Relaxed surfaces of BaMn2Bi2 (P-3m1)

Miller indices refer to the conventional cell with roughly a = 4.8 Å, c = 8.3 Å. A slab's termination, or an adsorbate's site, needn't be the most stable one. Unless it was free, the lattice is the bulk crystal's, which may come from another functional.

A (10-11) slab (4 Ba, 8 Bi and 8 Mn atoms), relaxed in r2SCAN:
20
Lattice="4.7602 0 0 2.3801 9.1943 0 0 0 28.9203" pbc="T T F"
Bi 4.76 0.783 8.705
Ba 4.76 7.333 8.956
Bi 2.38 4.727 9.111
Mn 2.38 1.999 9.583
Mn 4.76 3.395 9.998
Mn 4.76 0.364 11.579
Bi 4.76 8.115 12.405
Ba 2.38 5.483 12.611
Bi 4.76 2.862 12.858
Mn 2.38 1.414 13.652
Mn 4.76 7.73 15.284
Bi 2.38 6.282 16.078
Ba 4.76 3.661 16.326
Bi 2.38 1.03 16.531
Mn 2.38 8.78 17.357
Mn 2.38 5.749 18.938
Mn 4.76 7.145 19.354
Bi 4.76 4.417 19.826
Ba 2.38 1.812 19.98
Bi 2.38 8.361 20.231

A (20-21) slab (12 Ba, 24 Bi and 24 Mn atoms), relaxed in r2SCAN with the first 26 atoms held:
60
Lattice="9.5205 0 0 2.3801 16.9456 0 0 0 27.7959" pbc="T T F"
Mn 4.76 4.223 11.793
Mn 9.52 4.223 11.793
Ba 4.76 15.943 11.899
Ba 9.52 15.943 11.899
Mn 2.38 10.717 12.005
Mn 7.14 10.717 12.005
Bi 2.38 13.43 12.685
Bi 7.14 13.43 12.685
Bi 4.76 9.481 13.111
Bi 9.52 9.481 13.111
Mn 4.76 12.194 13.792
Mn 9.52 12.194 13.792
Ba 2.38 6.968 13.898
Ba 7.14 6.968 13.898
Mn 4.76 1.743 14.004
Mn 9.52 1.743 14.004
Bi 4.76 4.456 14.684
Bi 9.52 4.456 14.684
Bi 2.38 0.507 15.111
Bi 7.14 0.507 15.111
Mn 2.38 3.22 15.791
Mn 7.14 3.22 15.791
Ba 2.38 14.94 15.897
Ba 7.14 14.94 15.897
Mn 4.76 9.714 16.003
Mn 9.52 9.714 16.003
Ba 2.383 16.653 8.03
Bi 9.49 14.449 8.646
Bi 4.79 14.443 8.66
Bi 2.38 10.364 9.129
Bi 7.14 10.38 9.127
Mn 4.753 11.799 9.32
Mn 9.527 11.803 9.295
Mn 2.374 13.255 9.757
Mn 7.146 13.26 9.763
Ba 4.763 7.87 9.957
Ba 9.517 7.875 9.952
Bi 7.148 5.345 10.68
Bi 2.373 5.353 10.673
Bi 4.766 1.509 11.102
Bi 9.516 1.507 11.094
Mn 2.401 2.851 11.95
Mn 7.119 2.858 12.015
Mn 2.402 11.079 15.778
Mn 7.119 11.086 15.846
Bi 4.754 12.428 16.694
Bi 9.525 12.43 16.702
Bi 2.373 8.592 17.116
Bi 7.148 8.584 17.123
Ba 4.757 6.065 17.838
Ba 9.524 6.062 17.844
Mn 2.377 0.676 18.033
Mn 7.144 0.681 18.038
Mn 4.768 2.137 18.478
Mn 9.514 2.133 18.479
Bi 2.38 3.556 18.669
Bi 7.141 3.572 18.667
Bi 2.41 16.436 19.149
Bi 7.11 16.438 19.136
Ba 9.52 14.231 19.766

A (10-10) slab (8 Ba, 16 Bi and 16 Mn atoms), relaxed in r2SCAN:
40
Lattice="8.2182 0 0 0 9.5205 0 0 0 32.29" pbc="T T F"
Ba 8.1 0 8.115
Bi 6.028 2.404 9.178
Bi 6.028 7.116 9.178
Mn 5.234 0 10.564
Bi 2.292 4.76 10.595
Mn 5.214 4.76 10.582
Bi 2.273 0 10.675
Mn 3.756 2.389 10.708
Mn 3.756 7.132 10.708
Ba 8.197 2.431 12.007
Ba 8.197 7.09 12.007
Mn 3.168 0 13.449
Bi 5.966 0 13.394
Mn 3.175 4.76 13.366
Bi 5.976 4.76 13.417
Bi 2.243 2.391 14.779
Mn 5.035 2.378 14.772
Bi 2.243 7.129 14.779
Mn 5.035 7.143 14.772
Ba 8.217 0 16.127
Ba 0.003 4.76 16.171
Mn 3.185 2.383 17.526
Bi 5.977 2.369 17.518
Mn 3.185 7.138 17.526
Bi 5.977 7.151 17.518
Mn 5.052 4.76 18.847
Bi 2.244 0 18.88
Mn 5.045 0 18.932
Bi 2.254 4.76 18.903
Ba 0.023 2.329 20.29
Ba 0.023 7.191 20.29
Mn 4.463 2.371 21.587
Bi 5.946 4.76 21.622
Mn 4.463 7.149 21.587
Mn 3.005 0 21.715
Bi 5.928 0 21.702
Mn 2.986 4.76 21.733
Bi 2.192 2.356 23.12
Bi 2.192 7.164 23.12
Ba 0.12 4.76 24.182

A (01-11) slab (4 Ba, 8 Bi and 8 Mn atoms), relaxed in r2SCAN:
20
Lattice="4.7602 0 0 -2.3801 9.1943 0 0 0 29.7538" pbc="T T F"
Bi 2.38 5.955 7.722
Mn 0 5.788 9.296
Ba 2.38 8.953 9.375
Mn 2.38 4.412 9.942
Bi 0 3.177 10.777
Bi 0 7.79 11.584
Mn 0 5.261 12.806
Ba 2.38 1.829 13.058
Mn 2.38 7.607 13.24
Bi 2.38 5.094 14.461
Bi 0 0.451 15.306
Mn 2.38 7.133 16.526
Ba 0 3.717 16.709
Mn 2.38 0.284 16.96
Bi 0 6.949 18.183
Bi 2.38 2.369 18.989
Mn 0 1.134 19.825
Ba 2.38 5.787 20.391
Mn 0 8.951 20.471
Bi 2.38 8.784 22.044
